Relaxed point defects in Ba7Bi2O12 (R32)

Each is one defect in a periodic cell, named by the atoms that it adds and removes. Nearby atoms may have rearranged, and its site needn't be the most stable one. Unless it was free, the lattice is the bulk crystal's, which may come from another functional.

Bi in place of one Ba atom (Ba20Bi7O36, charge +3), loosely relaxed in r2SCAN+rVV10:
63
Lattice="5.1728 8.9595 0 10.3455 0 0 0 0 -12.674" pbc="T T T"
O 11.056 4.33 -12.551
O 8.566 6.172 -12.552
O 11.409 7.411 -12.553
Bi 5.172 2.985 -11.732
O 9.726 1.439 -11.174
O 14.573 7.703 -11.172
O 6.728 8.765 -11.175
Ba 6.853 0.049 -10.624
Ba 1.785 2.998 -10.627
Ba 6.876 5.912 -10.624
O 4.416 1.386 -10.383
O 6.939 3.13 -10.386
O 4.166 4.443 -10.387
Bi 5.171 8.958 -9.531
O 11.426 4.515 -8.564
O 8.538 5.759 -8.558
O 11.062 7.639 -8.564
O 8.561 0.198 -8.521
O 1.065 1.446 -8.527
Ba 5.171 2.985 -8.451
Ba 8.879 3.027 -8.458
Ba 13.631 6.177 -8.459
O 5.894 7.314 -8.523
Ba 8.519 8.715 -8.461
Bi 10.345 5.974 -7.503
O 4.124 1.546 -6.497
O 6.935 2.801 -6.5
O 4.441 4.606 -6.496
Ba 1.753 3.037 -6.339
Ba 6.923 5.921 -6.342
Ba 12.01 8.958 -6.341
O 9.623 4.351 -6.18
O 12.115 6.157 -6.185
O 9.302 7.413 -6.184
Bi 5.17 2.985 -5.177
Ba 3.35 0.241 -4.222
O 11.063 1.643 -4.16
Ba 8.455 2.781 -4.224
Ba 3.71 5.937 -4.218
Ba 10.346 5.975 -4.23
O 6.233 7.51 -4.161
O 13.73 8.757 -4.155
O 5.892 1.318 -4.119
O 3.37 3.195 -4.114
O 6.259 4.442 -4.122
Bi 5.172 8.957 -3.152
O 9.333 4.516 -2.295
O 12.106 5.828 -2.297
O 9.582 7.571 -2.293
Ba 12.048 3.05 -2.054
Ba 6.956 5.962 -2.058
Ba 12.024 8.909 -2.056
O 1.558 0.19 -1.51
O 9.403 1.251 -1.508
O 4.561 7.513 -1.507
Bi 10.345 5.971 -0.948
O 6.235 1.547 -0.13
O 3.392 2.781 -0.126
O 5.886 4.626 -0.128
Ba 3.779 0.003 -0.001
Ba 8.456 3.269 -0.004
Ba 13.62 5.683 -0.007
Bi 5.173 8.957 -0.004

One Ba vacancy (Ba55Bi16O96, charge -2), relaxed in r2SCAN+rVV10:
167
Lattice="-10.3455 5.973 8.4494 -10.3455 -5.973 -8.4494 0 -11.946 8.4494" pbc="T T T"
Bi -10.346 -5.973 -5.317
Ba -12.183 -8.686 -4.226
Ba -7.078 -6.207 -4.226
Ba -11.778 -3.026 -4.226
O -9.649 -7.624 -4.117
O -12.124 -5.752 -4.117
O -9.265 -4.544 -4.117
O -11.064 -10.347 -2.268
O -6.199 -4.408 -2.267
O -13.775 -3.164 -2.268
Ba -8.607 -9.018 -2.147
Ba -13.853 -5.957 -2.146
Ba -8.579 -2.944 -2.147
O -13.781 -8.758 -1.949
O -6.217 -7.556 -1.948
O -11.04 -1.606 -1.949
Bi -10.354 -11.947 -0.924
Bi -15.516 -2.98 -0.924
Bi -5.169 -2.993 -0.924
O -9.265 -7.421 -0.141
O -12.141 -6.185 -0.141
O -9.632 -4.313 -0.141
Ba -7.042 -12.196 0
Ba -11.805 -8.959 -0.004
Ba -5.182 -8.974 0
Ba -7.03 -5.743 -0.004
Ba -12.203 -3.217 -0.005
Ba -1.74 -3.013 0
Ba -17.213 0 0
Ba -10.329 0 0
Ba -6.609 0 0
O -12.141 -11.698 0.148
O -9.263 -10.484 0.131
O -14.793 -4.656 0.131
O -4.49 -4.665 0.148
O -6.981 -2.78 0.131
O -14.406 -1.556 0.148
O -9.61 -13.573 0.162
O -17.295 -2.81 0.162
O -4.132 -1.536 0.162
Bi -10.346 -5.973 0.929
O -11.051 -16.276 1.97
O -6.21 -10.376 1.966
O -13.786 -9.143 1.954
O -16.227 -7.354 1.966
O -5.88 -7.367 1.954
O -11.372 -1.409 1.954
O -1.072 -1.432 1.97
O -18.917 -0.212 1.97
O -8.601 -0.189 1.966
Ba -8.599 -15.075 2.071
Ba -13.856 -11.971 2.095
Ba -8.578 -8.896 2.11
Ba -13.761 -6.043 2.11
Ba -3.396 -6.014 2.095
Ba -8.698 -2.98 2.11
Ba -19.102 -2.936 2.071
Ba -13.786 0.066 2.095
Ba -3.338 0.091 2.072
O -13.774 -14.756 2.249
O -1.026 -4.55 2.249
O -16.239 1.387 2.249
O -6.191 -13.524 2.274
O -11.055 -7.572 2.271
O -18.963 -5.796 2.274
O -8.606 -5.788 2.271
O -11.376 -4.559 2.271
O -5.884 1.401 2.274
Bi -15.528 -8.965 3.298
Bi -5.164 -8.965 3.299
Bi -10.346 0.011 3.299
O -9.262 -13.399 4.074
O -12.148 -12.16 4.093
O -9.639 -10.285 4.08
O -14.434 -4.43 4.08
O -4.087 -4.44 4.093
O -17.319 -3.199 4.074
O -6.966 -3.205 4.081
O -14.803 -1.319 4.093
O -4.457 -1.322 4.074
Ba -15.51 -14.916 4.225
Ba -7.019 -11.735 4.225
Ba -12.213 -9.208 4.224
Ba -17 -5.973 4.225
Ba -10.346 -5.973 4.225
Ba -6.611 -5.973 4.225
Ba -0.02 -5.973 4.225
Ba -12.213 -2.739 4.225
Ba -7.019 -0.211 4.225
Ba -15.509 2.97 4.224
O -14.803 -10.627 4.356
O -4.456 -10.625 4.375
O -17.319 -8.747 4.375
O -6.965 -8.742 4.369
O -14.434 -7.517 4.368
O -4.087 -7.506 4.356
O -9.638 -1.661 4.369
O -12.148 0.214 4.356
O -9.262 1.453 4.375
Bi -10.346 -11.957 5.15
Bi -15.528 -2.981 5.151
Bi -5.164 -2.981 5.15
O -16.239 -13.333 6.2
O -5.883 -13.347 6.175
O -11.376 -7.387 6.178
O -1.026 -7.396 6.2
O -18.963 -6.15 6.175
O -8.606 -6.158 6.178
O -11.055 -4.374 6.178
O -6.191 1.578 6.175
O -13.774 2.81 6.2
Ba -8.699 -8.966 6.339
Ba -13.762 -5.904 6.339
Ba -8.578 -3.05 6.339
Ba -13.786 -12.012 6.354
Ba -3.337 -12.037 6.378
Ba -19.102 -9.01 6.377
Ba -3.396 -5.932 6.354
Ba -13.856 0.025 6.354
Ba -8.598 3.129 6.378
O -8.601 -11.757 6.483
O -18.916 -11.734 6.478
O -11.372 -10.537 6.495
O -1.071 -10.514 6.479
O -16.227 -4.592 6.483
O -5.88 -4.579 6.495
O -13.786 -2.803 6.495
O -6.21 -1.57 6.483
O -11.05 4.33 6.479
Bi -10.346 -5.973 7.52
O -14.407 -10.39 8.301
O -4.132 -10.41 8.287
O -6.982 -9.166 8.318
O -17.296 -9.136 8.287
O -14.794 -7.29 8.318
O -4.491 -7.281 8.301
O -9.263 -1.462 8.317
O -12.141 -0.248 8.302
O -9.611 1.627 8.287
Ba -1.74 -8.933 8.449
Ba -5.182 -2.973 8.449
Ba -7.042 0.249 8.449
Ba -12.203 -8.729 8.453
Ba -7.031 -6.203 8.453
Ba -11.804 -2.987 8.454
O -9.632 -7.633 8.59
O -12.141 -5.761 8.59
O -9.265 -4.525 8.591
Bi -15.516 -8.966 9.373
Bi -5.169 -8.953 9.373
Bi -10.353 0.001 9.373
O -11.04 -10.34 10.398
O -6.217 -4.39 10.398
O -13.781 -3.189 10.398
Ba -8.579 -9.002 10.596
Ba -13.853 -5.989 10.595
Ba -8.606 -2.928 10.595
O -13.774 -8.782 10.717
O -6.199 -7.537 10.717
O -11.064 -1.6 10.717
O -9.265 -7.402 12.565
O -12.124 -6.194 12.566
O -9.648 -4.323 12.565
Ba -11.777 -8.92 12.675
Ba -7.078 -5.739 12.675
Ba -12.183 -3.26 12.675
Bi -10.346 -5.973 13.765
